Relaxed crystal structures

Ni14Pt2Si16C (P1), no spin, relaxed in r2SCAN:
{"group": "P1", "cell": {"a": 7.785, "b": 7.7, "c": 8.585, "alpha": 111.69, "beta": 115.05, "gamma": 97.54}, "sites": [["Ni", "1a", 0.0292, 0.3394, 0.3762], ["Ni", "1a", 0.9698, 0.6671, 0.6149], ["Ni", "1a", 0.1497, 0.9578, 0.5933], ["Ni", "1a", 0.8281, 0.029, 0.3559], ["Ni", "1a", 0.2117, 0.9204, 0.1136], ["Ni", "1a", 0.7725, 0.0625, 0.8329], ["Ni", "1a", 0.2786, 0.5984, 0.8584], ["Ni", "1a", 0.6995, 0.4232, 0.1407], ["Ni", "1a", 0.3254, 0.5391, 0.3731], ["Ni", "1a", 0.6462, 0.4612, 0.5976], ["Ni", "1a", 0.407, 0.2718, 0.187], ["Ni", "1a", 0.5818, 0.7635, 0.8428], ["Ni", "1a", 0.4595, 0.1566, 0.6081], ["Ni", "1a", 0.5241, 0.8445, 0.3653], ["Pt", "1a", 0.0883, 0.2919, 0.8679], ["Pt", "1a", 0.8959, 0.7046, 0.1033], ["Si", "1a", 0.0523, 0.631, 0.3698], ["Si", "1a", 0.9272, 0.3631, 0.5999], ["Si", "1a", 0.0906, 0.1954, 0.1192], ["Si", "1a", 0.8816, 0.7972, 0.8461], ["Si", "1a", 0.1321, 0.0598, 0.3621], ["Si", "1a", 0.8638, 0.9386, 0.6032], ["Si", "1a", 0.2025, 0.624, 0.1202], ["Si", "1a", 0.7783, 0.3715, 0.8462], ["Si", "1a", 0.3164, 0.8917, 0.8544], ["Si", "1a", 0.7372, 0.095, 0.0978], ["Si", "1a", 0.3603, 0.4381, 0.6182], ["Si", "1a", 0.6328, 0.5836, 0.3823], ["Si", "1a", 0.3871, 0.2704, 0.8576], ["Si", "1a", 0.5923, 0.6966, 0.1133], ["Si", "1a", 0.4327, 0.8575, 0.6037], ["Si", "1a", 0.557, 0.1379, 0.3718], ["C", "1a", 0.5029, 0.1552, 1.0248]]}

Ni14Pt2Si16Cl (P1), no spin, relaxed in r2SCAN:
{"group": "P1", "cell": {"a": 8.057, "b": 7.779, "c": 8.707, "alpha": 113.16, "beta": 115.22, "gamma": 96.14}, "sites": [["Cl", "1a", 0.1455, 0.4347, 0.3903], ["Ni", "1a", 0.9597, 0.6728, 0.6491], ["Ni", "1a", 0.1246, 0.9687, 0.6338], ["Ni", "1a", 0.8344, 0.0339, 0.3759], ["Ni", "1a", 0.2404, 0.9454, 0.1796], ["Ni", "1a", 0.8104, 0.0965, 0.9103], ["Ni", "1a", 0.2705, 0.5754, 0.852], ["Ni", "1a", 0.6964, 0.403, 0.1002], ["Ni", "1a", 0.383, 0.5329, 0.3542], ["Ni", "1a", 0.67, 0.4654, 0.6219], ["Ni", "1a", 0.4208, 0.2121, 0.1239], ["Ni", "1a", 0.5971, 0.7806, 0.8768], ["Ni", "1a", 0.4531, 0.1586, 0.5883], ["Ni", "1a", 0.5416, 0.8355, 0.3597], ["Pt", "1a", 0.0899, 0.2909, 0.8837], ["Pt", "1a", 0.9073, 0.7034, 0.114], ["Si", "1a", -0.0305, 0.6572, 0.3877], ["Si", "1a", 0.9352, 0.3635, 0.6188], ["Si", "1a", 0.1314, 0.17, 0.1094], ["Si", "1a", 0.8924, 0.8128, 0.8869], ["Si", "1a", 0.1274, 0.0292, 0.3977], ["Si", "1a", 0.8458, 0.9415, 0.6311], ["Si", "1a", 0.2193, 0.6329, 0.1297], ["Si", "1a", 0.7836, 0.3613, 0.8565], ["Si", "1a", 0.2789, 0.8741, 0.8822], ["Si", "1a", 0.708, 0.1181, 0.1352], ["Si", "1a", 0.4111, 0.4606, 0.6634], ["Si", "1a", 0.656, 0.532, 0.3646], ["Si", "1a", 0.3725, 0.305, 0.8523], ["Si", "1a", 0.5933, 0.6865, 0.1058], ["Si", "1a", 0.5178, 0.8549, 0.6123], ["Si", "1a", 0.5685, 0.1397, 0.3732], ["Ni", "1a", 0.4735, 0.0515, 0.8376]]}

Ni7PtSi8 (P-1), relaxed in revTPSS:
{"group": "P-1", "cell": {"a": 7.577, "b": 7.597, "c": 8.498, "alpha": 114.35, "beta": 114.25, "gamma": 94.42}, "sites": [["Ni", "2i", 0.0256, 0.3394, 0.3763], ["Ni", "2i", 0.1627, 0.9714, 0.6235], ["Ni", "2i", 0.2273, 0.9132, 0.1265], ["Ni", "2i", 0.2743, 0.5909, 0.8703], ["Ni", "2i", 0.3426, 0.5253, 0.3782], ["Ni", "2i", 0.4132, 0.2235, 0.1279], ["Ni", "2i", 0.4717, 0.1564, 0.6194], ["Pt", "2i", 0.0915, 0.2772, 0.8739], ["Si", "2i", 0.0657, 0.6395, 0.3855], ["Si", "2i", 0.1091, 0.1911, 0.1308], ["Si", "2i", 0.1442, 0.0665, 0.3821], ["Si", "2i", 0.2117, 0.6177, 0.1368], ["Si", "2i", 0.3059, 0.8924, 0.8755], ["Si", "2i", 0.3592, 0.446, 0.6258], ["Si", "2i", 0.4057, 0.3037, 0.8747], ["Si", "2i", 0.4443, 0.8579, 0.6252]]}
